Relaxed structures: Fm-3m Cu(111) on Imm2 Cu2SnTe3(101)

9 cells of Cu(111) on 1 of Cu2SnTe3(101), with [1-10] along [10-1]; the film is strained by −1.5% and −1.7% in the plane and +1.1% along its normal. The learned potential PET-MAD placed the film on the substrate, for up to three pairs of terminations. DFT then relaxed up to 6 Å on each side of the interface, with the rest of the substrate held and the rest of the film rigid, and the same atoms of each slab alone.

The interface (Cu62Sn4Te12), relaxed in r2SCAN+rVV10:
78
Lattice="7.4419 0 0 -3.7209 6.4596 0 0 0 38.4" pbc="T T F"
Te 3.774 2.288 7.231
Te 0.053 4.161 7.229
Te 3.505 6.458 7.237
Sn -1.279 6.457 8.002
Cu 6.175 2.157 8.145
Cu 2.454 4.296 8.141
Te -1.174 2.322 10.716
Te 2.547 4.136 10.711
Te 2.288 0.002 10.903
Sn 5.033 0 11.586
Cu 1.179 2.2 11.682
Cu 4.9 4.259 11.682
Te 1.366 2.326 14.227
Te -2.355 4.134 14.227
Te 4.828 0.002 14.444
Cu 3.732 2.207 15.139
Cu 0.011 4.255 15.135
Sn 0.134 0.001 15.204
Te 3.8 2.373 17.697
Te 0.091 4.133 17.698
Te 7.237 0.011 18.131
Sn 2.635 0.021 18.744
Cu 6.13 2.275 18.789
Cu 2.404 4.221 18.82
Cu 6.168 0.764 20.838
Cu -0.023 2.918 20.839
Cu 1.206 0.752 20.933
Cu 2.445 2.9 20.906
Cu 4.915 2.918 20.86
Cu 1.212 5.061 20.867
Cu 3.673 5.054 20.859
Cu 3.701 0.755 20.986
Cu -1.277 5.053 20.963
Cu 6.171 2.189 22.916
Cu 2.444 0.036 23.024
Cu 4.939 0.027 22.965
Cu 7.408 0.03 22.956
Cu 1.208 2.188 22.958
Cu 3.69 2.193 22.984
Cu -0.024 4.34 22.969
Cu 2.449 4.343 22.95
Cu 4.92 4.342 22.955
Cu -0.035 1.468 25.027
Cu 4.938 1.468 25.031
Cu -1.274 3.614 25.026
Cu 1.212 3.617 25.032
Cu 3.689 3.623 25.035
Cu -2.516 5.768 25.048
Cu 2.45 5.769 25.032
Cu 2.448 1.469 25.053
Cu -0.029 5.772 25.051
Cu 1.204 0.747 27.112
Cu 3.684 0.747 27.112
Cu 6.165 0.747 27.112
Cu -0.037 2.901 27.112
Cu 2.444 2.901 27.112
Cu 4.925 2.901 27.112
Cu -1.277 5.054 27.112
Cu 1.204 5.054 27.112
Cu 3.685 5.054 27.112
Cu 2.439 0.021 29.164
Cu 4.92 0.021 29.164
Cu 7.4 0.021 29.164
Cu 1.199 2.174 29.164
Cu 3.679 2.174 29.164
Cu 6.16 2.174 29.164
Cu -0.041 4.327 29.164
Cu 2.439 4.327 29.164
Cu 4.92 4.327 29.164
Cu -0.041 1.455 31.217
Cu 2.44 1.455 31.217
Cu 4.921 1.455 31.217
Cu -1.281 3.608 31.217
Cu 1.199 3.608 31.217
Cu 3.68 3.608 31.217
Cu -2.521 5.762 31.217
Cu -0.041 5.762 31.217
Cu 2.44 5.762 31.217

The strained slab of Fm-3m Cu(111) alone (Cu54), relaxed in r2SCAN+rVV10:
54
Lattice="7.4419 0 0 -3.7209 6.4596 0 0 0 24" pbc="T T F"
Cu 1.209 0.751 6.829
Cu 3.69 0.751 6.829
Cu 6.17 0.751 6.829
Cu -0.031 2.904 6.829
Cu 2.449 2.904 6.829
Cu 4.93 2.904 6.829
Cu -1.272 5.057 6.829
Cu 1.209 5.057 6.829
Cu 3.69 5.057 6.829
Cu 2.451 0.03 8.887
Cu 4.931 0.03 8.887
Cu 7.412 0.03 8.887
Cu 1.21 2.183 8.887
Cu 3.691 2.183 8.887
Cu 6.172 2.183 8.887
Cu -0.03 4.336 8.887
Cu 2.451 4.336 8.887
Cu 4.931 4.336 8.887
Cu -0.029 1.462 10.956
Cu 2.452 1.462 10.956
Cu 4.932 1.462 10.956
Cu -1.269 3.615 10.956
Cu 1.211 3.615 10.956
Cu 3.692 3.615 10.956
Cu -2.51 5.768 10.956
Cu -0.029 5.768 10.956
Cu 2.452 5.768 10.956
Cu 1.206 0.745 13.024
Cu 3.687 0.745 13.024
Cu 6.167 0.745 13.024
Cu -0.034 2.898 13.024
Cu 2.446 2.898 13.024
Cu 4.927 2.898 13.024
Cu -1.275 5.052 13.024
Cu 1.206 5.052 13.024
Cu 3.687 5.052 13.024
Cu 2.441 0.018 15.077
Cu 4.922 0.018 15.077
Cu 7.402 0.018 15.077
Cu 1.201 2.172 15.077
Cu 3.681 2.172 15.077
Cu 6.162 2.172 15.077
Cu -0.039 4.325 15.077
Cu 2.441 4.325 15.077
Cu 4.922 4.325 15.077
Cu -0.039 1.453 17.129
Cu 2.442 1.453 17.129
Cu 4.923 1.453 17.129
Cu -1.279 3.606 17.129
Cu 1.201 3.606 17.129
Cu 3.682 3.606 17.129
Cu -2.519 5.759 17.129
Cu -0.039 5.759 17.129
Cu 2.442 5.759 17.129
